Relaxed point defects in MgSiCu2Te4 (I-42m)

Each is one defect in a periodic cell, named by the atoms that it adds and removes. Nearby atoms may have rearranged, and its site needn't be the most stable one. Unless it was free, the lattice is the bulk crystal's, which may come from another functional.

One Te vacancy (Cu12Mg6Si6Te23, charge +2), relaxed in r2SCAN:
47
Lattice="3.068 -9.2041 -5.905 3.068 9.2041 -5.905 9.2041 -3.068 5.905" pbc="T T T"
Cu 6.114 -3.026 -8.977
Cu 9.508 -0.397 -8.407
Cu 5.772 3.356 -8.427
Te 4.706 -4.676 -7.549
Te 7.5 -1.474 -7.453
Te 4.704 1.327 -7.51
Si 6.475 -5.785 -6.243
Mg 3.119 3.069 -5.989
Mg 3.101 -3.015 -5.89
Mg 9.253 -2.99 -5.884
Si 6.156 0.016 -5.878
Si 12.305 0.013 -5.849
Mg 9.208 3.07 -5.815
Te 13.661 -4.699 -4.403
Te 4.712 4.724 -4.356
Te 7.563 -4.705 -4.292
Te 4.74 -1.408 -4.316
Te 10.88 -1.382 -4.286
Te 7.563 1.426 -4.293
Cu 9.193 -6.162 -2.952
Cu 12.228 -3.121 -2.99
Cu 3.071 0.033 -3.048
Cu 6.163 3.113 -2.974
Cu 6.14 -3.045 -2.945
Cu 9.218 0.024 -2.941
Te 10.615 -4.519 -1.574
Te 7.816 -1.651 -1.585
Te 4.508 1.633 -1.623
Te 10.618 1.689 -1.553
Te 10.723 -10.541 -1.498
Te 7.785 -7.748 -1.491
Te 4.553 -4.483 -1.514
Te 1.755 -1.549 -1.513
Te 7.792 4.509 -1.536
Mg 11.332 5.175 -1.096
Si 3.092 -3.056 0.028
Si 9.243 -3.05 -0.01
Mg 6.163 -0.031 -0.019
Si 9.139 3.016 0.062
Te 10.663 -1.609 1.523
Te 10.65 -7.71 1.594
Te 7.822 -4.449 1.612
Te 4.545 -1.648 1.587
Te 7.726 1.597 1.596
Cu 9.236 -0.012 2.884
Cu 6.213 -3.011 3.043
Cu 9.267 -6.051 3.051

One Te vacancy (Cu12Mg6Si6Te23, charge -2), relaxed in r2SCAN:
47
Lattice="3.068 -9.2041 -5.905 3.068 9.2041 -5.905 9.2041 -3.068 5.905" pbc="T T T"
Cu 6.092 -3.071 -8.931
Cu 9.467 -0.379 -8.466
Cu 5.741 3.316 -8.436
Te 4.694 -4.755 -7.564
Te 7.513 -1.491 -7.433
Te 4.633 1.337 -7.442
Si 5.744 -6.495 -5.924
Si 6.132 -0.019 -5.85
Mg 3.102 3.119 -5.895
Mg 3.65 -8.593 -5.785
Mg 9.141 -3.165 -5.841
Mg 9.189 3.019 -5.833
Te 7.372 -4.892 -4.524
Te 13.863 -4.558 -4.428
Te 4.656 -1.493 -4.367
Te 10.809 -1.459 -4.333
Te 4.751 4.742 -4.334
Te 7.534 1.413 -4.245
Cu 9.1 -6.153 -3.121
Cu 6.13 -3.184 -3.073
Cu 12.246 -3.161 -3.032
Cu 3.043 -0.005 -3.034
Cu 9.22 -0.021 -2.912
Cu 6.124 3.115 -2.881
Te 10.57 -4.572 -1.664
Te 7.669 -7.672 -1.603
Te 4.609 -4.635 -1.578
Te 7.732 -1.717 -1.64
Te 4.431 1.639 -1.62
Te 10.66 1.665 -1.566
Te 7.813 4.555 -1.568
Te 10.849 -10.701 -1.507
Te 1.565 -1.422 -1.472
Si 9.224 -9.199 -0.056
Mg 12.271 -6.191 -0.107
Si 9.193 -3.112 -0.078
Si 3.122 -3.023 -0.068
Mg 6.14 0.046 -0.101
Si 9.286 3.16 -0.003
Te 10.624 -1.647 1.449
Te 7.796 -4.497 1.545
Te 7.788 1.674 1.483
Te 10.654 -7.683 1.603
Te 4.613 -1.594 1.57
Cu 9.188 -0.008 2.845
Cu 9.248 -6.034 3.036
Cu 6.247 -3.027 2.99

One Te vacancy (Cu12Mg6Si6Te23, charge +1, atomic moments summing to 0.5 μB), relaxed in r2SCAN:
47
Lattice="3.068 -9.2041 -5.905 3.068 9.2041 -5.905 9.2041 -3.068 5.905" pbc="T T T"
Cu 6.121 -3.033 -8.97
Cu 9.522 -0.373 -8.435
Cu 5.773 3.358 -8.433
Te 4.745 -4.66 -7.521
Te 7.514 -1.455 -7.477
Te 4.692 1.339 -7.494
Si 6.101 -6.144 -5.931
Mg 3.127 -3.041 -5.936
Mg 9.206 -3.045 -5.887
Si 6.163 0.008 -5.88
Si 12.305 0.009 -5.853
Mg 3.112 3.065 -5.934
Mg 9.207 3.07 -5.843
Te 7.549 -4.725 -4.356
Te 13.674 -4.705 -4.411
Te 4.745 -1.416 -4.328
Te 10.867 -1.401 -4.309
Te 7.573 1.428 -4.299
Te 4.73 4.736 -4.348
Cu 9.177 -6.125 -2.988
Cu 6.18 -3.072 -2.981
Cu 12.232 -3.12 -2.995
Cu 3.154 0.079 -3.005
Cu 6.189 3.129 -2.98
Cu 9.228 0.019 -2.937
Te 10.618 -4.516 -1.573
Te 7.816 -1.65 -1.58
Te 4.53 1.713 -1.604
Te 7.822 4.523 -1.553
Te 10.74 -10.524 -1.505
Te 7.809 -7.739 -1.504
Te 4.555 -4.47 -1.53
Te 1.764 -1.524 -1.525
Te 10.639 1.681 -1.546
Mg 11.315 5.175 -1.118
Mg 6.128 0.013 -0.085
Si 3.089 -3.047 0.016
Si 9.267 -3.027 -0.005
Si 9.139 3.013 0.058
Te 10.648 -7.704 1.589
Te 7.826 -4.449 1.591
Te 4.561 -1.639 1.567
Te 10.664 -1.603 1.573
Te 7.715 1.599 1.574
Cu 9.264 0.067 2.915
Cu 6.237 -2.991 3.028
Cu 9.276 -6.037 3.051

One Te vacancy (Cu12Mg6Si6Te23, charge -1, atomic moments summing to 0.5 μB), relaxed in r2SCAN:
47
Lattice="3.068 -9.2041 -5.905 3.068 9.2041 -5.905 9.2041 -3.068 5.905" pbc="T T T"
Cu 6.083 -3.057 -8.942
Cu 9.491 -0.397 -8.447
Cu 5.742 3.329 -8.437
Te 4.705 -4.753 -7.565
Te 4.65 1.334 -7.461
Te 7.516 -1.493 -7.436
Mg 3.63 -8.621 -5.865
Si 5.735 -6.505 -5.925
Si 6.145 -0.008 -5.857
Si 12.286 -0.022 -5.889
Mg 9.207 3.031 -5.873
Mg 3.082 3.087 -5.899
Mg 9.101 -3.204 -5.818
Te 7.33 -4.921 -4.452
Te 13.855 -4.557 -4.453
Te 4.673 -1.476 -4.377
Te 10.797 -1.474 -4.324
Te 7.553 1.432 -4.272
Te 4.738 4.739 -4.329
Cu 9.125 -6.149 -3.105
Cu 12.25 -3.165 -3.032
Cu 6.122 -3.148 -3.045
Cu 3.065 -0.011 -3.017
Cu 9.212 -0.01 -2.92
Cu 6.136 3.116 -2.896
Te 10.577 -4.559 -1.654
Te 7.773 -7.739 -1.568
Te 7.748 -1.708 -1.63
Te 4.434 1.655 -1.624
Te 10.664 1.66 -1.577
Te 7.804 4.564 -1.569
Te 10.755 -10.64 -1.525
Te 4.542 -4.535 -1.541
Te 1.633 -1.522 -1.492
Mg 12.297 -6.169 -0.129
Si 9.2 -3.105 -0.061
Mg 6.156 0.068 -0.128
Si 3.097 -3.033 -0.002
Si 9.289 3.164 -0.025
Te 10.608 -1.657 1.503
Te 4.585 -1.586 1.536
Te 7.8 1.694 1.47
Te 10.677 -7.705 1.568
Te 7.796 -4.498 1.556
Cu 9.173 0.022 2.863
Cu 9.259 -6.071 3.002
Cu 6.216 -3.02 2.965

One Cu vacancy (Cu11Mg6Si6Te24, charge -1), relaxed in r2SCAN:
47
Lattice="3.068 -9.2041 -5.905 3.068 9.2041 -5.905 9.2041 -3.068 5.905" pbc="T T T"
Cu 6.133 -3.066 -8.864
Te 4.729 -4.718 -7.457
Te 7.566 -1.434 -7.47
Te 4.827 1.431 -7.528
Mg 3.134 3.02 -5.978
Si 6.15 -6.169 -5.894
Mg 9.217 -3.071 -5.92
Si 6.1 -0.023 -5.916
Mg 3.104 -9.131 -5.835
Te 7.56 1.413 -4.364
Te 4.712 4.727 -4.356
Te 4.687 -7.432 -4.286
Te 7.576 -4.701 -4.342
Te 13.69 -4.695 -4.322
Te 4.717 -1.457 -4.316
Te 10.845 -1.424 -4.338
Cu 6.079 -9.166 -3.006
Cu 3.063 -0.015 -2.959
Cu 9.193 0.002 -2.957
Cu 6.143 3.067 -2.984
Cu 9.201 -6.131 -2.943
Cu 6.109 -3.127 -2.889
Cu 12.293 -3.027 -2.893
Te 7.751 -7.775 -1.582
Te 4.357 -4.51 -1.621
Te 7.782 -1.668 -1.569
Te 4.507 1.636 -1.583
Te 10.642 1.642 -1.578
Te 7.791 4.476 -1.582
Te 10.614 -10.617 -1.546
Te 10.65 -4.502 -1.543
Te 1.605 -1.607 -1.544
Mg 6.068 -6.082 -0.078
Si 9.191 -9.159 0.014
Si 9.214 -3.076 0.006
Si 3.082 -3.048 -0.026
Mg 6.145 -0.005 0
Si 9.227 3.066 -0.002
Mg 12.235 -6.201 0.064
Te 10.643 -7.882 1.628
Te 7.767 -4.498 1.551
Te 4.476 -1.625 1.582
Te 10.645 -1.632 1.555
Te 7.795 1.649 1.577
Cu 9.241 -6.152 2.899
Cu 6.137 -3.055 2.943
Cu 9.214 -0.01 2.974

One Si vacancy (Cu12Mg6Si5Te24, charge -4), relaxed in r2SCAN:
47
Lattice="3.068 -9.2041 -5.905 3.068 9.2041 -5.905 9.2041 -3.068 5.905" pbc="T T T"
Mg 6.124 -0.007 -11.648
Cu 9.202 -0.129 -8.851
Cu 6.255 -3.039 -8.832
Cu 5.995 3.063 -8.828
Te 4.727 -4.692 -7.477
Te 7.516 -1.362 -7.434
Te 4.761 1.359 -7.429
Mg 9.107 -2.974 -6.056
Mg 3.192 2.98 -6.03
Si 6.137 -6.152 -5.906
Si 12.241 0.018 -5.9
Si 6.151 6.088 -5.898
Mg 3.161 -2.957 -5.822
Mg 9.098 2.953 -5.759
Te 7.555 -4.678 -4.354
Te 4.75 -1.382 -4.384
Te 10.78 -1.402 -4.398
Te 7.48 1.336 -4.401
Te 4.728 -7.531 -4.263
Te 4.731 4.671 -4.35
Te 13.659 -4.722 -4.219
Cu 9.186 -6.123 -2.964
Cu 6.023 -3.053 -2.975
Cu 3.075 -0.12 -2.98
Cu 9.184 0.121 -3.006
Cu 6.264 3.042 -3.001
Cu 12.265 -2.913 -2.939
Cu 12.276 3.066 -2.928
Te 7.822 -1.675 -1.658
Te 7.76 -7.783 -1.591
Te 10.639 -4.472 -1.587
Te 4.466 1.667 -1.647
Te 10.655 -10.636 -1.524
Te 4.488 -4.554 -1.542
Te 1.601 -1.633 -1.472
Te 10.657 1.63 -1.505
Te 7.791 4.514 -1.519
Mg 6.155 0 -0.167
Si 9.214 -3.058 -0.01
Si 9.241 3.091 0.017
Te 10.629 -7.719 1.502
Te 4.569 -1.629 1.485
Te 7.756 1.626 1.527
Te 7.781 -4.506 1.551
Te 10.661 -1.645 1.564
Cu 9.225 -0.007 2.944
Cu 6.151 -3.065 2.955

One Si vacancy (Cu12Mg6Si5Te24, charge -3, atomic moments summing to 0.7 μB), loosely relaxed in r2SCAN:
47
Lattice="3.068 -9.2041 -5.905 3.068 9.2041 -5.905 9.2041 -3.068 5.905" pbc="T T T"
Mg 6.129 -0.006 -11.674
Cu 9.197 -0.091 -8.858
Cu 6.232 -3.045 -8.843
Cu 6.029 3.065 -8.832
Te 4.715 -4.692 -7.476
Te 7.511 -1.358 -7.486
Te 4.769 1.355 -7.485
Mg 9.095 -2.957 -6.014
Mg 3.203 2.961 -5.992
Si 6.148 -6.137 -5.927
Si 6.146 6.105 -5.896
Mg 3.152 -2.977 -5.801
Mg 9.125 2.985 -5.759
Te 7.546 -4.674 -4.354
Te 4.748 -1.383 -4.402
Te 10.802 -1.39 -4.367
Te 7.514 1.364 -4.411
Te 4.739 -7.516 -4.297
Te 13.65 -4.741 -4.263
Te 4.746 4.679 -4.325
Cu 9.183 -6.118 -2.971
Cu 6.006 -3.054 -2.984
Cu 3.083 -0.124 -2.983
Cu 9.176 0.114 -2.992
Cu 6.272 3.037 -2.991
Cu 12.264 -2.956 -2.937
Cu 12.272 3.064 -2.919
Te 7.804 -1.68 -1.654
Te 7.767 -7.771 -1.576
Te 10.634 -4.489 -1.57
Te 4.474 1.66 -1.645
Te 10.656 -10.634 -1.526
Te 4.488 -4.535 -1.531
Te 1.611 -1.636 -1.487
Te 10.66 1.618 -1.513
Te 7.778 4.52 -1.523
Mg 6.146 -0.006 -0.151
Si 9.186 -9.183 0
Si 9.205 -3.06 -0.014
Si 9.218 3.07 0.005
Te 10.623 -7.741 1.538
Te 4.548 -1.632 1.518
Te 7.751 1.624 1.535
Te 7.788 -4.496 1.568
Te 10.658 -1.66 1.562
Cu 9.226 -0.009 2.938
Cu 6.149 -3.065 2.96

One interstitial Te atom (Cu12Mg6Si6Te25, charge -2), loosely relaxed in r2SCAN:
49
Lattice="3.068 -9.2041 -5.905 3.068 9.2041 -5.905 9.2041 -3.068 5.905" pbc="T T T"
Cu 6.164 -2.527 -9.326
Cu 6.195 3.008 -8.795
Cu 9.331 -0.28 -8.521
Te 4.681 1.487 -7.364
Te 7.464 -1.557 -7.344
Te 4.531 -5.691 -6.88
Mg 3.486 -8.453 -6.243
Mg 3.236 -3.319 -6.158
Mg 9.29 -3.077 -5.868
Si 6.09 -0.003 -5.855
Si 6.113 6.133 -5.905
Mg 9.159 3.026 -5.838
Si 6.438 -6.447 -5.53
Te 14.012 -3.957 -4.821
Te 4.577 -1.451 -4.4
Te 10.856 -1.342 -4.303
Te 7.471 1.443 -4.254
Te 4.674 4.815 -4.282
Te 7.622 -4.645 -4.225
Te 4.955 -7.751 -3.924
Te 13.21 -6.94 -3.304
Cu 12.405 -2.995 -3.052
Cu 6.034 -3.027 -3
Cu 2.913 0.035 -3.028
Cu 9.219 6.051 -3.003
Cu 9.188 -6.188 -2.894
Cu 9.218 0.11 -2.929
Cu 12.301 3.011 -2.93
Cu 6.088 3.157 -2.845
Te 10.51 -10.485 -1.805
Te 10.813 -4.602 -1.666
Te 7.897 -1.774 -1.715
Te 1.627 -1.629 -1.553
Te 4.477 1.524 -1.638
Te 4.518 -4.49 -1.525
Te 10.611 1.712 -1.477
Te 7.836 4.515 -1.523
Te 7.781 -7.786 -1.443
Mg 6.018 -0.345 -0.289
Si 9.277 -3.223 -0.129
Si 9.279 -9.197 0.017
Mg 12.183 0.075 0.112
Si 9.311 3.174 0.284
Te 7.142 1.67 1.062
Te 7.833 -4.555 1.527
Te 10.437 -1.639 1.496
Te 10.726 -7.792 1.602
Te 4.494 -1.719 1.567
Cu 8.672 0.141 2.356

One interstitial Te atom (Cu12Mg6Si6Te25, charge -1, atomic moments summing to 0.6 μB), loosely relaxed in r2SCAN:
49
Lattice="3.068 -9.2041 -5.905 3.068 9.2041 -5.905 9.2041 -3.068 5.905" pbc="T T T"
Cu 6.26 -2.48 -9.328
Cu 6.183 3.03 -8.821
Cu 9.352 -0.232 -8.593
Te 7.528 -1.512 -7.362
Te 4.705 1.473 -7.407
Te 4.292 -5.767 -6.829
Mg 3.444 -8.617 -6.205
Mg 9.316 -3.081 -5.894
Si 6.118 0.01 -5.881
Mg 9.167 3.049 -5.841
Mg 3.038 3.119 -5.833
Si 6.388 -6.392 -5.634
Te 13.92 -4.038 -4.759
Te 4.626 -1.463 -4.432
Te 7.62 -4.657 -4.298
Te 10.83 -1.33 -4.306
Te 7.479 1.457 -4.269
Te 4.704 4.831 -4.328
Te 4.945 -7.711 -3.988
Te 13.336 -6.9 -3.174
Cu 2.982 0.003 -3.052
Cu 6.072 -3.049 -3.027
Cu 12.34 -2.983 -3.028
Cu 9.151 6.012 -2.983
Cu 9.179 -6.165 -2.919
Cu 9.195 0.108 -2.924
Cu 12.275 3.023 -2.918
Cu 6.102 3.183 -2.898
Te 10.453 -10.573 -1.737
Te 10.734 -4.538 -1.656
Te 7.851 -1.741 -1.7
Te 4.466 1.602 -1.681
Te 4.531 -4.489 -1.558
Te 1.654 -1.631 -1.588
Te 7.779 -7.764 -1.467
Te 10.62 1.678 -1.474
Te 7.827 4.438 -1.487
Mg 12.373 -6.306 -0.254
Mg 5.985 -0.256 -0.309
Si 9.229 -3.17 -0.1
Si 9.246 -9.179 0.028
Si 3.083 -3.062 -0.031
Si 9.302 3.07 0.3
Te 7.256 1.564 1.227
Te 4.517 -1.701 1.545
Te 10.51 -1.651 1.492
Te 10.69 -7.765 1.605
Te 7.816 -4.533 1.551
Cu 8.826 0.081 2.568

One interstitial Mg atom (Cu12Mg7Si6Te24, charge +1, atomic moments summing to 0.6 μB), relaxed in r2SCAN:
49
Lattice="3.068 -9.2041 -5.905 3.068 9.2041 -5.905 9.2041 -3.068 5.905" pbc="T T T"
Cu 6.144 -3.063 -8.796
Te 4.879 1.287 -7.603
Te 7.641 -1.482 -7.447
Te 4.69 -4.674 -7.333
Mg 3.246 2.859 -6.183
Si 6.198 -6.163 -5.863
Si 6.213 -0.05 -5.902
Si 12.272 -0.006 -5.894
Mg 9.222 -3.075 -5.832
Te 4.615 4.661 -4.432
Te 4.728 -7.554 -4.338
Te 7.568 -4.72 -4.277
Te 13.679 -4.704 -4.348
Te 4.738 -1.392 -4.303
Te 10.88 -1.425 -4.302
Te 7.584 1.424 -4.319
Cu 6.135 -9.207 -2.956
Cu 3.097 -6.094 -2.997
Cu 6.087 3.067 -3.027
Cu 9.192 -6.143 -2.883
Cu 6.12 -3.075 -2.929
Cu 12.251 -3.099 -2.925
Cu 3.083 0.046 -2.94
Cu 9.214 -0.009 -2.929
Cu 12.244 3.051 -2.903
Te 7.614 4.654 -1.731
Te 10.613 -10.658 -1.554
Te 4.483 -4.5 -1.556
Te 1.63 -1.618 -1.612
Te 7.774 -1.648 -1.575
Te 4.514 1.67 -1.572
Te 7.767 -7.802 -1.545
Te 10.619 -4.483 -1.533
Te 10.651 1.583 -1.507
Si 9.035 3.199 -0.143
Mg 6.15 -6.125 0.013
Si 9.178 -3.052 0.005
Si 3.041 -3.043 -0.05
Mg 0.027 0.001 -0.001
Mg 6.139 -0.014 -0.021
Mg 12.21 -6.064 0.111
Te 4.454 -1.61 1.517
Te 10.693 -1.577 1.536
Mg 10.751 1.505 1.503
Te 10.598 -7.782 1.601
Te 7.782 -4.472 1.604
Te 7.739 1.647 1.592
Cu 6.114 -3 2.87
Cu 9.203 -0.007 3.041

One interstitial Si atom (Cu12Mg6Si7Te24, charge +2), relaxed in r2SCAN:
49
Lattice="3.068 -9.2041 -5.905 3.068 9.2041 -5.905 9.2041 -3.068 5.905" pbc="T T T"
Mg 6.245 -0.104 -11.659
Cu 6.07 -3.088 -8.851
Cu 9.152 0.015 -8.791
Cu 6.098 3.075 -8.832
Te 4.637 -4.74 -7.497
Te 7.497 -1.435 -7.479
Te 4.681 1.44 -7.457
Si 6.093 -6.122 -5.915
Mg 9.171 -3.035 -5.924
Si 6.114 0.017 -5.907
Mg 3.087 3.14 -5.919
Mg 9.137 3.06 -5.915
Si 6.129 6.104 -5.914
Si 12.179 0.086 -5.814
Te 7.537 -4.696 -4.366
Te 4.713 -7.522 -4.29
Te 13.658 -4.711 -4.298
Te 4.702 -1.421 -4.349
Te 10.818 -1.418 -4.307
Te 7.528 1.433 -4.322
Te 4.702 4.758 -4.315
Cu 9.146 -6.115 -2.964
Cu 6.12 -3.072 -2.977
Cu 9.177 0.025 -2.968
Cu 6.153 3.125 -2.982
Cu 12.264 -3.043 -2.934
Cu 3.12 -0.023 -2.926
Cu 12.303 3.067 -2.864
Te 7.76 -7.764 -1.569
Te 4.486 -4.486 -1.582
Te 10.62 -4.503 -1.608
Te 7.786 -1.653 -1.633
Te 4.453 1.733 -1.633
Te 10.606 1.657 -1.578
Te 7.774 4.539 -1.593
Te 1.676 -1.626 -1.546
Te 10.625 -10.664 -1.341
Si 9.217 -3.076 -0.055
Mg 6.065 0.075 -0.137
Mg 12.253 -6.121 -0.013
Si 9.227 3.122 -0.034
Te 7.739 1.696 1.522
Te 10.616 -7.746 1.602
Te 7.827 -4.521 1.58
Te 10.684 -1.697 1.557
Te 4.432 -1.579 1.556
Si 7.583 -1.48 1.729
Cu 6.162 -2.994 2.948
Cu 9.125 -0.089 2.936

One interstitial Si atom (Cu12Mg6Si7Te24, charge +1, atomic moments summing to 0.5 μB), relaxed in r2SCAN:
49
Lattice="3.068 -9.2041 -5.905 3.068 9.2041 -5.905 9.2041 -3.068 5.905" pbc="T T T"
Mg 6.241 -0.075 -11.7
Cu 6.128 3.051 -8.853
Cu 6.061 -3.081 -8.848
Cu 9.183 -0.04 -8.826
Te 4.621 -4.724 -7.478
Te 7.516 -1.448 -7.473
Te 4.7 1.421 -7.485
Mg 9.132 3.011 -5.978
Mg 3.102 3.121 -5.951
Si 6.101 -6.098 -5.903
Mg 9.182 -3.044 -5.897
Si 6.108 0 -5.913
Si 6.091 6.1 -5.919
Si 12.201 0.045 -5.834
Te 4.688 -1.435 -4.365
Te 7.505 1.449 -4.352
Te 4.742 -7.543 -4.301
Te 7.543 -4.693 -4.33
Te 13.674 -4.656 -4.285
Te 10.814 -1.409 -4.289
Te 4.668 4.741 -4.325
Cu 6.105 -3.064 -2.97
Cu 9.155 0.058 -2.995
Cu 6.148 3.14 -2.974
Cu 9.182 -6.087 -2.908
Cu 12.21 -3.066 -2.879
Cu 3.165 -0.02 -2.893
Cu 12.304 3.001 -2.871
Te 7.726 -1.585 -1.66
Te 7.782 -7.809 -1.596
Te 4.468 -4.487 -1.584
Te 1.656 -1.635 -1.577
Te 4.485 1.742 -1.582
Te 10.584 1.652 -1.552
Te 7.784 4.566 -1.602
Te 10.515 -4.402 -1.499
Te 10.639 -10.675 -1.397
Mg 12.188 -6.082 -0.043
Mg 6.088 0.109 -0.047
Si 9.233 3.169 -0.015
Si 9.057 -2.932 0.126
Te 4.441 -1.64 1.525
Te 10.635 -7.787 1.585
Te 7.768 -4.684 1.572
Te 10.803 -1.648 1.587
Si 7.639 -1.503 1.621
Te 7.784 1.758 1.553
Cu 6.23 -3.049 2.866
Cu 9.172 -0.106 2.884

Te in place of one Cu atom (Cu11Mg6Si6Te25, charge +3), loosely relaxed in r2SCAN:
48
Lattice="3.068 -9.2041 -5.905 3.068 9.2041 -5.905 9.2041 -3.068 5.905" pbc="T T T"
Cu 6.119 -3.082 -8.874
Cu 9.286 -0.097 -8.762
Te 6.128 3.021 -8.848
Te 4.721 -4.76 -7.514
Te 7.545 -1.453 -7.487
Te 4.427 1.175 -7.276
Si 6.216 -6.111 -5.981
Mg 3.182 -2.988 -6.038
Si 12.22 -0.025 -5.956
Mg 9.217 -3.06 -5.898
Si 6.199 -0.065 -5.852
Mg 9.271 2.99 -5.794
Si 6.095 6.201 -5.841
Te 4.95 -7.853 -4.535
Te 7.566 -4.729 -4.333
Te 13.691 -4.744 -4.343
Te 4.709 -1.419 -4.318
Te 10.846 -1.386 -4.319
Te 7.537 1.427 -4.307
Te 4.734 4.721 -4.317
Cu 9.185 -6.163 -2.99
Cu 12.175 -3.163 -3.047
Cu 6.25 -2.985 -3.025
Cu 3.081 0.027 -2.962
Cu 9.202 0.026 -2.959
Cu 6.149 3.086 -2.946
Cu 12.165 3.155 -2.866
Cu 9.184 6.14 -2.884
Te 10.628 -10.596 -1.578
Te 7.763 -7.757 -1.579
Te 10.569 -4.521 -1.592
Te 1.694 -1.661 -1.621
Te 7.816 -1.616 -1.555
Te 4.526 1.637 -1.606
Te 10.592 1.653 -1.55
Te 7.761 4.497 -1.554
Te 4.751 -4.271 -1.408
Mg 12.171 6.02 -0.132
Si 9.21 -3.071 0.01
Mg 6.158 0.029 -0.004
Si 9.163 3.071 0.005
Mg 12.168 0.094 0.11
Te 10.42 -7.482 1.406
Te 7.744 -4.44 1.598
Te 10.61 -1.666 1.6
Te 4.538 -1.649 1.583
Te 7.783 1.646 1.584
Cu 9.198 -0.008 2.926

Te in place of one Cu atom (Cu11Mg6Si6Te25, charge +1), relaxed in r2SCAN:
48
Lattice="3.068 -9.2041 -5.905 3.068 9.2041 -5.905 9.2041 -3.068 5.905" pbc="T T T"
Cu 6.082 -3.057 -8.892
Cu 9.24 -0.063 -8.789
Te 6.885 2.826 -8.146
Te 4.676 -4.703 -7.507
Te 7.488 -1.42 -7.495
Te 4.491 1.242 -7.332
Si 6.155 -6.102 -5.998
Mg 9.156 -3.069 -5.959
Si 6.063 -0.114 -5.834
Mg 9.145 2.933 -5.826
Te 4.898 -7.838 -4.613
Te 7.543 -4.72 -4.355
Te 13.658 -4.717 -4.379
Te 10.788 -1.409 -4.418
Te 4.697 4.755 -4.351
Te 4.615 -1.525 -4.325
Te 7.451 1.363 -4.28
Cu 12.168 -3.093 -3.07
Cu 9.188 -6.141 -2.989
Cu 6.271 -2.949 -3.037
Cu 3.062 0.004 -2.978
Cu 9.246 0.045 -2.997
Cu 6.122 3.116 -2.976
Te 10.56 -10.559 -1.647
Te 7.729 -7.735 -1.597
Te 10.603 -4.495 -1.6
Te 1.608 -1.616 -1.613
Te 7.859 -1.575 -1.566
Te 4.494 1.66 -1.629
Te 10.617 1.699 -1.616
Te 7.764 4.512 -1.604
Te 4.926 -3.985 -1.101
Mg 12.088 6.112 -0.156
Si 9.143 -9.162 -0.058
Mg 12.145 -6.222 -0.01
Si 9.198 -3.083 -0.008
Mg 6.126 0.02 -0.021
Mg 12.173 0.093 0.027
Si 9.159 3.072 -0.043
Si 2.983 -2.873 0.102
Te 10.582 -7.901 1.542
Te 7.767 1.653 1.542
Te 7.819 -4.532 1.571
Te 10.618 -1.648 1.559
Te 4.539 -1.607 1.656
Cu 9.264 -6.172 2.877
Cu 6.187 -3.117 2.925
Cu 9.205 0.008 2.906

Te in place of one Mg atom (Cu12Mg5Si6Te25, charge +2), loosely relaxed in r2SCAN:
48
Lattice="3.068 -9.2041 -5.905 3.068 9.2041 -5.905 9.2041 -3.068 5.905" pbc="T T T"
Cu 6.136 -3.085 -8.829
Cu 9.205 -0.013 -8.822
Cu 6.107 3.068 -8.825
Te 4.697 -4.734 -7.474
Te 7.545 -1.425 -7.465
Te 4.701 1.418 -7.467
Si 6.18 -6.117 -5.946
Mg 9.197 -3.07 -5.907
Mg 3.08 -3.046 -5.916
Si 6.144 0.018 -5.901
Si 12.212 0.026 -5.888
Si 6.166 6.075 -5.867
Te 7.544 -4.722 -4.311
Te 4.742 -1.427 -4.342
Te 10.836 -1.425 -4.325
Te 7.564 1.441 -4.335
Te 4.701 4.705 -4.318
Te 4.791 -7.467 -4.2
Te 13.579 -4.817 -4.173
Cu 9.198 -6.126 -2.974
Cu 3.094 -0.005 -2.992
Cu 9.196 0.016 -2.965
Cu 6.139 3.063 -2.954
Cu 6.165 -3.056 -2.941
Cu 12.234 -3.058 -2.909
Te 10.487 -10.489 -1.734
Te 1.788 -1.792 -1.718
Te 7.778 -7.762 -1.598
Te 4.498 -4.485 -1.598
Te 10.603 -4.501 -1.561
Te 7.796 -1.632 -1.572
Te 4.499 1.63 -1.577
Te 10.643 1.643 -1.589
Te 7.774 4.498 -1.584
Si 9.197 3.05 -0.061
Mg 6.131 -6.127 -0.003
Si 9.2 -3.058 -0.002
Mg 6.16 0.005 -0.01
Mg 12.263 -0.002 0
Te 10.641 -7.8 1.539
Te 7.789 -4.484 1.57
Te 10.632 -1.654 1.576
Te 4.472 -1.625 1.56
Te 7.799 1.682 1.572
Cu 9.216 -6.167 2.902
Cu 6.098 -3.071 2.904
Cu 9.217 0.008 2.902
Te 9.204 -3.079 5.862

Te in place of one Mg atom (Cu12Mg5Si6Te25, charge +1, atomic moments summing to 0.6 μB), loosely relaxed in r2SCAN:
48
Lattice="3.068 -9.2041 -5.905 3.068 9.2041 -5.905 9.2041 -3.068 5.905" pbc="T T T"
Cu 6.173 -3.083 -8.839
Te 4.727 -4.701 -7.456
Te 7.57 -1.397 -7.502
Te 4.739 1.437 -7.494
Si 6.186 -6.103 -5.897
Mg 3.086 -3.049 -5.892
Mg 9.216 -3.038 -5.944
Si 6.157 0.015 -5.917
Mg 3.08 3.046 -5.909
Si 6.223 6.048 -5.898
Mg 9.218 3.089 -5.843
Te 4.753 -7.504 -4.344
Te 7.596 -4.669 -4.337
Te 4.752 -1.412 -4.338
Te 10.839 -1.402 -4.336
Te 7.56 1.431 -4.318
Te 4.723 4.704 -4.34
Te 13.542 -4.843 -4.169
Cu 6.128 -9.162 -2.997
Cu 3.099 -6.131 -2.994
Cu 3.126 0.025 -2.973
Cu 9.192 -6.095 -2.946
Cu 6.176 -3.057 -2.946
Cu 12.235 -3.022 -2.897
Cu 9.199 0.01 -2.947
Cu 12.289 3.041 -2.949
Cu 6.139 3.072 -2.949
Te 10.451 -10.417 -1.687
Te 1.868 -1.817 -1.703
Te 7.72 -7.709 -1.594
Te 4.567 -4.542 -1.594
Te 7.796 -1.635 -1.551
Te 10.638 1.639 -1.559
Te 4.513 1.655 -1.551
Te 7.79 4.489 -1.576
Te 10.62 -4.484 -1.536
Te 11.911 5.779 -0.315
Si 9.119 -9.106 0.014
Si 9.208 -3.049 0.028
Mg 6.124 -0.023 0
Si 9.141 3 -0.018
Te 10.625 -7.774 1.562
Te 7.811 -4.467 1.618
Te 4.478 -1.659 1.573
Te 10.642 -1.637 1.604
Te 7.741 1.634 1.599
Cu 6.113 -3.059 2.938
Cu 9.237 0.032 2.951
